Relaxed structures: amorphous Hf68Zr32 oxynitride with 11% N

A learned potential made each cell by melting and quenching, and DFT then relaxed it at 0 K.

A cell of the glass, with its volume free (Hf24N8O58Zr11), relaxed in r2SCAN+rVV10:
101
Lattice="10.7334 0 0 0 10.7334 0 0 0 10.7334" pbc="T T T"
Hf 9.704 9.594 0.003
O 5.854 3.021 0.5
O 0.599 8.329 0.567
Hf 2.222 9.622 0.609
O 8.388 2.127 0.668
O 9.456 6.165 0.727
Hf 7.505 6.792 0.707
O 4.323 9.776 0.815
O 3.119 7.53 0.904
O 3.221 3.287 1.026
O 2.5 0.87 1.095
O 0.5 2.785 1.07
O 1.065 5.519 1.269
O 8.447 8.604 1.254
O 6.319 0.561 1.373
Hf 4.429 1.483 1.386
O 6.362 5.277 1.567
O 5.799 7.77 1.603
O 9.004 4.049 1.852
O 9.864 10.495 1.934
Hf 9.716 1.738 2.171
Hf 7.031 3.416 2.415
Hf 1.792 3.7 2.468
Zr 2.092 7.074 2.515
Zr 5.594 9.72 2.52
Hf 9.977 5.621 2.628
O 2.133 9.19 2.648
O 5.226 2.71 2.921
Hf 5.676 6.321 3.119
O 8.108 6.846 3.073
O 0.024 7.487 3.142
O 3.771 5.754 3.232
Zr 9.116 8.894 3.219
N 4.212 0.349 3.432
O 0.326 2.627 3.554
O 1.208 5.32 3.625
N 8.353 2.121 3.692
O 7.271 9.749 3.691
O 6.9 4.717 3.934
O 4.735 8.471 4.072
O 2.836 3.328 4.217
Hf 2.986 9.632 4.423
O 2.27 7.482 4.629
O 9.565 10.473 4.564
Hf 4.446 2.151 4.685
N 9.663 5.089 4.738
Hf 9.749 3.088 5.016
O 5.944 6.577 5.106
Zr 7.636 0.452 5.189
Hf 7.972 6.226 5.203
Hf 0.422 6.665 5.209
Zr 3.378 5.241 5.28
O 1.354 10.489 5.28
N 9.369 7.804 5.365
O 6.25 1.94 5.57
O 4.752 3.978 5.878
Zr 5.308 8.164 6.176
Hf 10.36 9.566 6.195
O 6.155 9.976 6.223
O 3.694 1.128 6.312
O 1.607 5.332 6.377
O 8.586 2.155 6.476
O 0.529 2.915 6.553
O 3.467 9.245 6.554
Zr 1.625 1.192 6.74
O 3.946 6.651 6.839
O 0.81 7.978 6.837
O 7.718 5.005 6.909
O 8.548 10.296 6.921
Zr 6.636 3.262 7.113
O 7.176 7.639 7.162
N 0.213 0.147 7.649
Hf 2.536 7.743 7.762
Hf 4.362 0.267 8.099
Hf 0.981 4.362 8.105
O 6.329 0.835 8.189
Zr 9.352 1.233 8.218
Zr 7.192 9.483 8.267
O 5.263 3.438 8.489
Hf 8.274 6.348 8.471
O 5.143 9.13 8.539
O 2.527 1.008 8.593
N 10.05 5.224 8.907
O 1.75 6.23 8.908
O 7.922 2.781 8.964
O 10.653 2.644 9.22
O 2.454 3.639 9.28
O 9.542 7.921 9.341
O 2.856 8.828 9.44
N 8.333 10.695 9.615
N 7.554 5.286 9.935
O 4.571 6.109 9.906
O 6.856 7.926 9.85
O 4.666 1.145 10.024
Zr 4.44 4.17 10.106
Hf 6.778 1.444 10.187
Hf 0.307 6.644 10.249
Hf 1.622 1.929 10.291
Hf 9.034 3.942 10.343
O 0.632 0.065 10.423
Hf 4.721 8.035 10.38

A cell of the glass, with its volume free (Hf23N6O59Zr11), relaxed in r2SCAN+rVV10:
99
Lattice="10.7669 0 0 0 10.7669 0 0 0 10.7669" pbc="T T T"
O 4.35 5.491 0.254
O 10.394 8.144 0.337
Hf 9.753 5.827 0.39
O 7.245 6.641 0.436
Hf 4.808 1.609 0.46
O 8.987 1.905 0.544
O 0.468 0.225 0.558
O 7.544 9.585 0.631
Hf 6.194 4.985 0.845
O 4.532 8.098 0.831
Zr 1.097 2.082 0.956
Zr 9.236 10.627 0.972
O 10.656 4.044 1.186
Hf 3.162 6.641 1.345
O 1.131 6.288 1.372
O 3.052 2.057 1.458
O 8.203 4.537 1.513
Zr 6.418 8.181 1.511
O 2.861 4.631 2.341
O 9.463 6.616 2.254
Hf 0.297 7.993 2.322
O 2.199 8.731 2.344
O 5.441 1.8 2.461
Zr 9.091 2.863 2.452
O 5.623 4.755 2.741
O 5.437 9.581 2.708
O 9.956 9.643 2.657
O 8.276 0.895 2.797
Hf 0.928 4.845 2.863
N 0.286 2.216 2.96
Hf 4.073 3.216 3.162
O 6.779 7.068 3.22
O 4.018 7.019 3.29
Zr 8.128 5.577 3.558
Hf 6.285 0.322 3.683
O 7.682 3.411 3.803
Hf 3.593 8.937 3.756
O 9.872 4.547 3.916
O 0.774 6.707 3.893
Zr 9.58 0.042 4.384
O 3.084 2.014 4.454
O 7.684 9.847 4.518
Hf 5.296 6.045 4.585
O 0.828 0.115 4.845
N 1.475 4.29 4.847
O 4.602 10.45 4.797
Zr 1.176 2.149 4.885
O 4.445 4.184 4.871
O 9.068 6.877 5.075
O 2.49 8.602 5.327
O 6.229 1.54 5.391
O 7.053 5.189 5.532
Hf 10.75 5.691 5.49
O 5.949 7.834 5.638
N 9.214 1.585 5.773
Zr 7.628 2.941 5.774
Hf 7.999 8.404 5.92
O 9.886 9.478 5.997
Zr 2.976 4.367 6.348
O 4.123 6.148 6.272
Hf 4.643 0.726 6.489
Hf 1.233 9.584 6.469
O 2.7 0.278 6.841
O 9.505 4.593 6.834
O 1.353 2.808 7.088
O 1.179 5.523 7.112
O 4.042 2.626 7.174
O 7.786 9.863 7.366
Hf 5.342 7.322 7.536
O 7.572 7.282 7.575
Zr 9.275 0.544 7.674
Hf 7.754 5.302 7.73
N 6.894 3.39 7.777
N 0.802 8.243 8.039
O 5.183 10.361 7.981
O 0.49 0.201 8.062
O 3.563 7.955 8.182
Hf 0.142 3.972 8.366
O 3.201 4.842 8.412
Hf 2.251 1.462 8.468
O 9.604 2.425 8.497
O 5.817 5.617 8.491
Hf 4.958 3.744 8.742
Hf 1.972 6.689 8.668
O 7.492 1.039 8.977
O 5.82 8.267 9.344
Zr 6.98 9.892 9.25
O 8.748 4.797 9.515
O 3.802 2.164 9.6
O 0.442 5.58 9.627
O 9.33 10.112 9.612
O 2.461 10.464 9.636
O 1.122 2.683 9.742
Hf 7.971 2.788 9.686
Hf 0.573 9.398 9.693
Hf 3.961 9.085 9.85
O 2.332 7.799 10.4
N 6.063 3.183 10.559
O 5.266 10.594 10.593

A cell of the glass, with its volume free (Hf24N8O58Zr11), relaxed in r2SCAN+rVV10:
101
Lattice="10.6015 0 0 0 10.6015 0 0 0 10.6015" pbc="T T T"
Hf 1.503 1.316 0.267
O 5.204 8.273 0.285
Zr 0.856 4.923 0.468
O 0.175 6.841 0.622
Hf 9.098 10.118 0.649
Hf 5.883 1.674 0.725
O 5.687 5.16 0.67
O 2.733 10.157 0.693
O 8.385 7.954 0.828
Hf 1.297 8.58 0.811
O 7.319 0.291 1.008
O 0.471 2.999 1.106
O 7.497 3.003 1.21
Hf 6.409 7.04 1.224
O 2.759 4.789 1.359
O 0.437 10.387 1.506
O 5.024 0.16 1.742
O 4.773 3.065 1.827
N 8.013 5.344 1.842
O 2.557 1.5 2.119
Hf 9.372 3.368 2.219
O 2.869 8.245 2.227
Hf 9.408 6.805 2.44
Hf 6.333 4.239 2.665
N 0.084 5.126 2.665
O 8.707 9.538 2.657
O 9.351 1.434 2.82
Zr 2.925 3.347 2.817
Hf 3.351 10.238 2.769
O 5.373 6.005 2.94
O 0.442 8.197 2.855
O 6.392 8.248 2.965
Hf 6.674 10.236 3.035
Hf 10.407 10.169 3.419
O 6.627 1.883 3.586
Zr 2.254 7.091 3.802
O 1.207 2.755 3.972
O 1.795 10.414 4.126
O 9.1 3.643 4.23
O 2.558 5.071 4.184
O 8.544 7.143 4.227
N 4.797 10.403 4.291
O 4.148 3.113 4.488
O 6.806 4.761 4.586
Zr 6.332 6.827 4.628
Zr 0.458 4.56 4.662
Hf 8.458 1.74 4.84
O 3.676 7.879 4.826
O 7.616 10.434 4.928
O 0.614 6.739 4.965
O 10.134 0.627 5.076
Hf 5.249 1.587 5.292
Hf 1.342 1.369 5.495
Hf 3.683 4.379 6.094
Zr 9.603 7.189 6.092
O 6.103 8.351 6.095
N 6.942 2.435 6.175
Zr 4.155 9.371 6.158
O 3.138 0.732 6.328
Hf 7.906 4.286 6.291
O 5.047 5.932 6.265
O 9.904 5.092 6.395
O 7.675 6.395 6.367
N 1.786 3.277 6.531
O 9.41 2.685 6.572
O 9.672 9.134 6.575
O 2.284 5.736 6.841
Hf 7.555 9.675 6.843
O 5.674 0.217 6.94
O 2.329 8.616 7.055
O 0.593 0.723 7.356
N 4.44 2.891 7.36
Zr 0.78 4.677 7.911
Hf 6.243 6.742 7.888
Hf 2.663 2.009 8.041
O 6.981 4.717 8.04
O 0.029 7.065 8.008
O 8.051 0.469 8.132
Hf 6.262 1.996 8.139
Zr 0.778 9.375 8.092
O 7.848 8.152 8.204
O 4.631 8.38 8.168
Hf 3 6.924 8.285
Hf 9.624 1.763 8.388
O 0.76 2.875 8.95
O 4.614 5.863 8.914
O 2.264 0.223 9.061
O 8.043 2.747 9.11
N 2.094 5.311 9.439
O 5.343 0.646 9.585
Hf 9.237 7.217 9.596
O 9.63 5.057 9.705
O 2.363 8.202 9.712
O 5.708 3.16 9.838
O 7.231 6.465 9.822
N 10.307 9.034 9.877
Zr 4.175 9.591 9.9
O 3.034 2.538 10.09
Hf 7.445 4.436 10.133
O 10.066 1.043 10.25
Zr 4 4.407 10.279

A cell of the glass, with its volume free (Hf22N6O57Zr11), relaxed in r2SCAN+rVV10:
96
Lattice="10.7661 0 0 0 10.7661 0 0 0 10.7661" pbc="T T T"
O 7.573 8.225 0.345
Zr 5.272 1.947 0.558
O 10.261 1.967 0.567
Zr 8.877 3.487 0.663
O 2.012 4.398 0.838
O 8.929 5.637 0.796
Hf 7.479 10.238 0.971
Zr 1.501 2.459 1.111
O 5.072 3.941 1.167
Hf 3.675 5.462 1.19
O 5.378 6.78 1.342
O 2.215 7.001 1.294
O 3.408 1.584 1.405
Hf 0.423 5.864 1.395
O 1.081 0.292 1.533
Hf 8.151 7.166 1.936
O 10.541 4.002 1.985
O 8.681 0.598 2.133
O 6.227 1.119 2.105
O 4.398 9.374 2.066
O 7.572 3.644 2.23
O 10.093 7.433 2.292
Zr 2.99 10.581 2.574
O 7.328 9.02 2.708
Zr 6.059 4.731 3.038
Hf 10.549 0.602 3.061
Hf 5.417 8.071 3.132
O 1.358 2.245 3.196
O 4.002 5.225 3.2
O 1.779 9.179 3.339
Hf 7.525 1.906 3.473
O 1.006 5.891 3.464
N 6.981 6.508 3.497
O 9.524 2.231 3.791
O 9.826 9.637 3.81
Hf 0.376 7.991 3.959
Hf 0.031 3.846 4.12
O 3.744 0.617 4.32
O 6.165 3.377 4.52
O 9.257 4.973 4.596
O 4.208 7.382 4.617
Hf 2.753 5.862 4.68
O 0.855 0.514 4.843
O 5.837 9.218 4.81
Zr 7.993 9.51 4.841
N 7.159 0.608 4.928
O 2.035 3.968 4.927
Zr 2.386 1.939 5.141
O 9.723 7.742 5.483
O 1.51 7.262 5.587
Hf 5.363 0.341 5.847
Hf 8.468 6.161 5.906
O 10.764 2.836 5.99
O 3.897 5.324 6.244
O 6.485 5.745 6.211
Zr 5.365 7.665 6.333
O 4.313 2.171 6.355
O 7.407 8.179 6.471
O 9 10.284 6.498
Hf 5.611 3.926 6.565
Hf 10.712 0.6 6.651
O 1.952 1.298 7.043
O 4.513 9.624 6.998
Hf 0.294 7.726 7.22
O 7.312 3.31 7.351
N 9.813 5.69 7.426
O 0.612 9.667 7.413
N 6.603 0.409 7.792
Hf 10.592 3.735 7.813
O 4.803 6.954 8.069
N 1.752 4.087 8.244
Hf 3.229 5.538 8.17
Hf 8.053 9.509 8.159
N 9.91 1.618 8.328
O 4.517 3.914 8.338
O 1.911 7.158 8.304
Zr 2.971 2.413 8.369
O 9.406 8.045 8.53
Hf 7.814 1.876 8.573
O 6.373 8.771 8.895
Hf 4.947 10.256 8.951
O 7.152 6.037 9.444
Hf 9.142 6.192 9.422
O 4.342 1.398 9.487
O 9.477 4.102 9.566
O 1.67 1.712 9.908
O 3.881 8.817 9.948
Zr 0.01 0.446 10.01
Zr 5.68 7.206 9.978
O 8.666 10.548 9.955
O 3.757 6.096 10.072
Hf 2.083 7.913 10.206
O 0.92 9.452 10.171
O 0.259 6.617 10.313
O 7.293 2.444 10.451
O 5.902 10.719 10.709

A cell of the glass, with its volume free (Hf24N8O58Zr11), relaxed in r2SCAN+rVV10:
101
Lattice="10.7803 0 0 0 10.7803 0 0 0 10.7803" pbc="T T T"
O 3.789 6.477 0.141
O 2.236 9.197 0.141
O 6.805 7.067 0.245
O 7.355 10.279 0.174
O 4.646 1.153 0.507
O 9.349 7.703 0.519
O 5.708 4.409 0.719
O 3.188 3.52 0.757
O 8.376 5.022 0.812
O 9.261 1.293 0.93
O 0.451 3.717 1.216
O 1.61 1.224 1.266
Hf 5.742 10.369 1.45
Hf 5.072 2.755 1.697
Zr 2.3 6.31 1.721
O 0.227 9.33 1.702
Zr 6.658 5.954 1.798
O 0.279 6.33 2.012
Hf 2.057 10.187 1.959
Hf 2.009 2.867 2.327
Hf 9.736 4.712 2.261
N 6.406 1.34 2.398
O 4.008 9.913 2.409
Hf 9.779 7.94 2.592
Hf 8.491 1.038 2.732
O 4.849 6.421 2.81
O 2.543 7.897 2.799
O 6.23 8.983 3.019
O 3.725 2.095 3.12
O 2.464 4.81 3.089
O 8.926 3.08 3.203
N 8.46 6.364 3.263
O 8.762 9.608 3.292
O 5.705 3.837 3.489
Hf 4.387 8.285 3.682
O 1.765 10.624 3.949
O 10.071 1.002 3.957
O 1.263 2.686 4.2
O 10.691 4.74 4.175
Hf 5.732 1.925 4.456
N 10.749 7.911 4.493
O 7.464 0.994 4.682
Zr 4.804 5.301 4.703
Hf 7.382 8.754 4.757
Zr 10.666 10.097 4.914
O 4.493 0.468 5.005
Hf 10.074 2.741 4.999
Hf 2.644 1.378 5.141
Hf 1.746 4.517 5.238
Hf 9.525 6.149 5.185
N 5.735 7.282 5.158
O 3.002 6.121 5.318
O 3.457 3.409 5.431
O 3.378 8.829 5.427
Zr 1.661 7.769 5.92
O 8.865 9.883 5.937
O 8.901 4.375 6.031
O 0.785 0.977 6.095
O 6.344 9.821 6.058
O 8.257 7.391 6.213
O 5.919 4.893 6.316
O 6.148 2.283 6.448
O 0.518 6.084 6.472
O 9.168 1.849 6.562
O 0.535 3.565 6.63
Hf 7.503 0.72 6.796
N 0.607 9.286 6.825
Hf 4.414 9.939 6.792
O 3.139 0.873 7.036
Zr 6.287 6.8 7.176
Hf 9.421 8.882 7.717
Zr 9.41 3.495 7.855
Hf 6.263 3.641 7.947
Hf 1.207 0.252 7.956
O 2.388 7.277 7.951
N 5.07 8.25 8.072
O 5.601 0.193 8.252
N 8.087 10.275 8.365
O 7.898 4.916 8.498
O 2.982 9.913 8.528
O 7.779 2.267 8.62
O 5.323 5.438 8.647
Zr 1.012 5.937 8.589
O 7.673 7.697 8.647
O 10.147 7.227 8.868
O 10.495 1.952 8.994
O 4.807 2.866 9.114
O 2.27 4.413 9.234
Hf 6.529 9.283 9.293
N 10.526 10.042 9.291
Zr 4.06 0.894 9.401
O 2.167 1.549 9.385
O 10.443 4.514 9.388
Zr 3.475 8.132 9.553
Zr 8.98 0.679 9.847
Hf 8.492 6.331 9.981
Hf 1.037 3.026 10.144
Hf 4.176 4.688 10.063
O 1.404 6.819 10.409
O 4.851 9.504 10.49
Hf 0.276 8.545 10.566

A cell of the glass, with its volume free (Hf24N8O60Zr12), relaxed in r2SCAN+rVV10:
104
Lattice="11.1185 0 0 0 11.1185 0 0 0 11.1185" pbc="T T T"
O 10.658 1.833 0.057
O 0.96 4.856 0.063
Hf 10.069 5.603 0.149
O 3.462 3.405 0.214
O 8.882 4.044 0.16
O 4.951 1.153 0.31
O 0.324 10.289 0.253
O 8.092 6.321 0.519
Hf 3.65 7.793 1.189
O 2.248 1.156 1.291
Zr 7.301 8.003 1.318
Hf 0.203 8.642 1.316
O 1.626 7.163 1.386
O 7.91 2.125 1.481
Hf 7.302 4.421 1.533
O 6.756 10.226 1.473
O 9.231 8.794 1.619
O 2.333 9.486 1.805
Hf 4.084 2.233 1.86
O 1.221 3.374 1.928
O 5.278 8.339 2.123
O 10.412 5.588 2.197
O 5.461 3.707 2.371
Zr 1.436 5.385 2.428
O 3.53 5.946 2.471
O 6.696 6.091 2.552
O 10.317 0.628 2.853
O 5.113 1.008 3.144
Zr 1.029 1.827 3.195
Hf 8.81 1.922 3.342
O 8.335 3.937 3.317
O 0.084 9.089 3.287
Zr 9.251 9.939 3.281
Hf 5.906 10.237 3.262
O 7.46 8.658 3.444
O 3.033 2.561 3.574
Zr 5.111 5.548 3.65
N 7.703 0.199 3.807
Zr 1.991 9.482 3.948
O 10.676 2.927 4.025
Zr 10 4.949 4.234
O 4.125 9.811 4.222
N 0.821 5.652 4.334
O 1.761 0.363 4.466
O 2.715 7.773 4.69
Hf 4.779 2.244 4.823
O 5.607 7.061 5.046
O 5.047 4.155 5.065
O 8.739 6.252 5.239
O 9.096 9.385 5.242
Hf 7.466 7.857 5.308
O 9.159 1.507 5.607
O 0.925 9.559 5.831
Hf 7.681 0.105 5.91
Hf 4.369 8.611 5.895
N 6.118 1.345 6.1
Zr 1.641 6.562 6.069
O 3.477 1.669 6.242
N 6.32 9.481 6.194
O 9.969 4.248 6.446
Hf 1.809 0.193 6.525
O 2.376 4.828 6.584
O 1.174 2.209 6.827
Hf 10.271 9.302 6.901
Hf 10.327 2.34 6.963
N 11.017 7.293 7.095
O 3.286 7.454 7.13
N 3.432 10.14 7.135
O 8.37 7.828 7.264
Hf 9.231 5.904 7.389
O 11.086 0.098 7.502
Zr 4.891 0.411 7.459
Hf 2.875 3.26 7.584
O 8.504 10.457 7.632
O 7.488 5.413 8.232
O 5.568 7.703 8.444
Hf 7.155 9.021 8.399
O 4.063 1.771 8.712
O 9.707 2.013 8.798
N 4.367 4.451 8.828
O 5.925 10.569 8.933
O 2.04 6.552 9.027
O 10.32 9.239 8.965
Hf 0.297 7.529 9.135
Hf 3.539 8.098 9.073
O 1.772 3.506 9.22
O 10.177 5.793 9.185
Zr 5.873 5.762 9.334
Zr 10.604 0.074 9.621
O 1.79 9.014 9.662
O 1.536 0.832 9.804
O 6.876 1.863 9.832
Hf 5.107 2.793 10.079
Hf 2.819 5.142 10.171
O 7.198 8.834 10.447
O 8.698 0.106 10.562
N 4.165 6.694 10.626
Hf 8.715 2.193 10.662
O 3.991 9.39 10.815
Zr 6.644 11.008 10.794
O 6.207 4.372 10.863
Hf 1.325 2.618 11.046
O 10.603 7.509 10.987
Hf 2.356 10.586 11.074
